Relaxed structures from a DFT study of AlMeCl2 adsorbed on Ru(0001), with a quarter layer of O in hcp hollows (2×2)

They can include metastable forms and reference structures, such as a clean host or a free molecule. Learned potentials proposed many of the starting structures, and made any amorphous part.

A slab (AlCCl2H3O4Ru64), relaxed in r2SCAN+rVV10 with the first 32 atoms held:
75
Lattice="10.788 0 0 -5.394 9.3427 0 0 0 28" pbc="T T F"
Ru 0 1.557 5
Ru 2.697 1.557 5
Ru 5.394 1.557 5
Ru 8.091 1.557 5
Ru -1.349 3.893 5
Ru 1.349 3.893 5
Ru 4.045 3.893 5
Ru 6.743 3.893 5
Ru -2.697 6.229 5
Ru 0 6.229 5
Ru 2.697 6.229 5
Ru 5.394 6.229 5
Ru -4.045 8.564 5
Ru -1.349 8.564 5
Ru 1.349 8.564 5
Ru 4.045 8.564 5
Ru 1.349 0.779 7.126
Ru 4.045 0.779 7.126
Ru 6.743 0.779 7.126
Ru 9.44 0.779 7.126
Ru 0 3.114 7.126
Ru 2.697 3.114 7.126
Ru 5.394 3.114 7.126
Ru 8.091 3.114 7.126
Ru -1.349 5.45 7.126
Ru 1.349 5.45 7.126
Ru 4.045 5.45 7.126
Ru 6.743 5.45 7.126
Ru -2.697 7.786 7.126
Ru 0 7.786 7.126
Ru 2.697 7.786 7.126
Ru 5.394 7.786 7.126
Ru 0.007 1.552 9.217
Ru 5.4 1.554 9.216
Ru -2.692 6.225 9.224
Ru 2.705 6.224 9.217
Ru 2.702 1.531 9.274
Ru 8.094 1.528 9.276
Ru -1.321 3.897 9.259
Ru 1.326 3.905 9.27
Ru 4.075 3.905 9.275
Ru 6.718 3.907 9.261
Ru 0.009 6.203 9.264
Ru 5.399 6.2 9.269
Ru -4.028 8.579 9.257
Ru -1.365 8.58 9.258
Ru 1.368 8.572 9.281
Ru 4.022 8.575 9.277
Ru 2.699 3.118 11.271
Ru 8.09 3.124 11.263
Ru -1.263 5.381 11.334
Ru -0.026 7.773 11.31
Ru 5.404 7.781 11.272
Ru -2.709 7.872 11.313
Ru 1.435 0.732 11.36
Ru 3.961 0.743 11.351
Ru 6.832 0.738 11.362
Ru 9.36 0.735 11.362
Ru -0.004 3.205 11.358
Ru 5.399 3.209 11.363
Ru 1.276 5.395 11.355
Ru 4.137 5.4 11.365
Ru 6.674 5.405 11.364
Ru 2.704 7.873 11.36
O 0.011 1.562 12.475
O 5.39 1.563 12.472
O 2.704 6.213 12.476
O -2.65 6.212 12.638
Cl -0.198 7.729 13.791
Al -2.233 6.832 14.28
Cl -3.638 8.453 14.479
H -1.391 4.697 15.355
C -2.082 5.49 15.655
H 7.738 5.028 15.862
H -1.712 5.909 16.593

A slab (AlCCl2H3O4Ru64), relaxed in rev-vdW-DF2 with the first 32 atoms held:
75
Lattice="10.8452 0 0 -5.4226 9.3922 0 0 0 28.1484" pbc="T T F"
Ru 0 1.565 5.027
Ru 2.711 1.565 5.027
Ru 5.423 1.565 5.027
Ru 8.134 1.565 5.027
Ru -1.356 3.914 5.027
Ru 1.356 3.914 5.027
Ru 4.066 3.914 5.027
Ru 6.779 3.914 5.027
Ru -2.711 6.262 5.027
Ru 0 6.262 5.027
Ru 2.711 6.262 5.027
Ru 5.423 6.262 5.027
Ru -4.066 8.609 5.027
Ru -1.356 8.609 5.027
Ru 1.356 8.609 5.027
Ru 4.066 8.609 5.027
Ru 1.356 0.783 7.164
Ru 4.066 0.783 7.164
Ru 6.779 0.783 7.164
Ru 9.49 0.783 7.164
Ru 0 3.131 7.164
Ru 2.711 3.131 7.164
Ru 5.423 3.131 7.164
Ru 8.134 3.131 7.164
Ru -1.356 5.479 7.164
Ru 1.356 5.479 7.164
Ru 4.066 5.479 7.164
Ru 6.779 5.479 7.164
Ru -2.711 7.827 7.164
Ru 0 7.827 7.164
Ru 2.711 7.827 7.164
Ru 5.423 7.827 7.164
Ru 2.715 1.545 9.319
Ru 8.136 1.537 9.326
Ru 0.006 1.561 9.264
Ru 5.429 1.561 9.263
Ru -1.33 3.92 9.305
Ru 1.333 3.929 9.316
Ru 4.094 3.926 9.321
Ru 6.755 3.921 9.303
Ru 0.01 6.241 9.319
Ru 5.42 6.24 9.32
Ru -2.706 6.252 9.261
Ru 2.717 6.259 9.27
Ru -4.057 8.624 9.303
Ru -1.363 8.626 9.3
Ru 1.374 8.613 9.342
Ru 4.051 8.614 9.339
Ru 2.711 3.138 11.332
Ru 8.135 3.138 11.322
Ru -2.71 7.894 11.327
Ru 1.449 0.748 11.408
Ru 6.867 0.741 11.425
Ru 9.411 0.747 11.421
Ru 3.982 0.754 11.406
Ru -0.004 3.22 11.416
Ru 5.424 3.22 11.416
Ru -1.274 5.412 11.398
Ru 1.283 5.431 11.421
Ru 4.146 5.425 11.423
Ru 6.706 5.416 11.394
Ru -0.042 7.824 11.388
Ru 5.464 7.824 11.389
Ru 2.712 7.908 11.432
O 0.017 1.575 12.539
O 5.42 1.575 12.539
O 2.716 6.246 12.556
O -2.708 6.169 12.702
Cl -0.703 8.048 13.921
Cl 6.126 8.044 13.924
Al -2.71 7.008 14.273
C -2.703 6.112 15.99
H -1.816 5.467 16.084
H 7.244 5.49 16.108
H -2.681 6.833 16.82

A slab (AlCCl2H3O4Ru64), relaxed in vdW-DF2 with the first 32 atoms held:
75
Lattice="11.1785 0 0 -5.5893 9.6809 0 0 0 29.0136" pbc="T T F"
Ru 0 1.613 5.181
Ru 2.795 1.613 5.181
Ru 5.589 1.613 5.181
Ru 8.384 1.613 5.181
Ru -1.398 4.034 5.181
Ru 1.398 4.034 5.181
Ru 4.191 4.034 5.181
Ru 6.987 4.034 5.181
Ru -2.795 6.455 5.181
Ru 0 6.455 5.181
Ru 2.795 6.455 5.181
Ru 5.589 6.455 5.181
Ru -4.191 8.874 5.181
Ru -1.398 8.874 5.181
Ru 1.398 8.874 5.181
Ru 4.191 8.874 5.181
Ru 1.398 0.807 7.384
Ru 4.191 0.807 7.384
Ru 6.987 0.807 7.384
Ru 9.782 0.807 7.384
Ru 0 3.227 7.384
Ru 2.795 3.227 7.384
Ru 5.589 3.227 7.384
Ru 8.384 3.227 7.384
Ru -1.398 5.647 7.384
Ru 1.398 5.647 7.384
Ru 4.191 5.647 7.384
Ru 6.987 5.647 7.384
Ru -2.795 8.068 7.384
Ru 0 8.068 7.384
Ru 2.795 8.068 7.384
Ru 5.589 8.068 7.384
Ru 0.004 1.609 9.54
Ru 5.596 1.611 9.543
Ru 2.801 6.451 9.544
Ru 2.798 1.584 9.61
Ru 8.385 1.58 9.614
Ru -1.368 4.04 9.595
Ru 1.371 4.049 9.605
Ru 4.225 4.048 9.612
Ru 6.959 4.052 9.598
Ru -2.791 6.45 9.553
Ru 0.009 6.428 9.603
Ru 5.596 6.422 9.605
Ru -4.173 8.893 9.592
Ru -1.415 8.892 9.597
Ru 1.416 8.882 9.624
Ru 4.163 8.887 9.612
Ru 2.797 3.231 11.673
Ru 8.382 3.239 11.666
Ru -1.3 5.567 11.743
Ru -0.032 8.051 11.723
Ru 5.599 8.062 11.671
Ru -2.812 8.175 11.724
Ru 1.494 0.75 11.773
Ru 4.093 0.767 11.767
Ru 7.089 0.76 11.777
Ru 9.692 0.757 11.777
Ru -0.006 3.328 11.772
Ru 5.596 3.339 11.779
Ru 1.313 5.582 11.768
Ru 4.301 5.591 11.781
Ru 6.907 5.598 11.786
Ru 2.803 8.168 11.774
O 0.016 1.616 12.885
O 5.585 1.62 12.877
O 2.803 6.435 12.877
O -2.734 6.464 13.063
Cl -0.254 7.949 14.322
Al -2.295 6.909 14.794
Cl -3.714 8.468 15.297
H -1.293 4.676 15.549
C -2.03 5.37 15.965
H 8.212 4.822 16.104
H -1.677 5.674 16.953
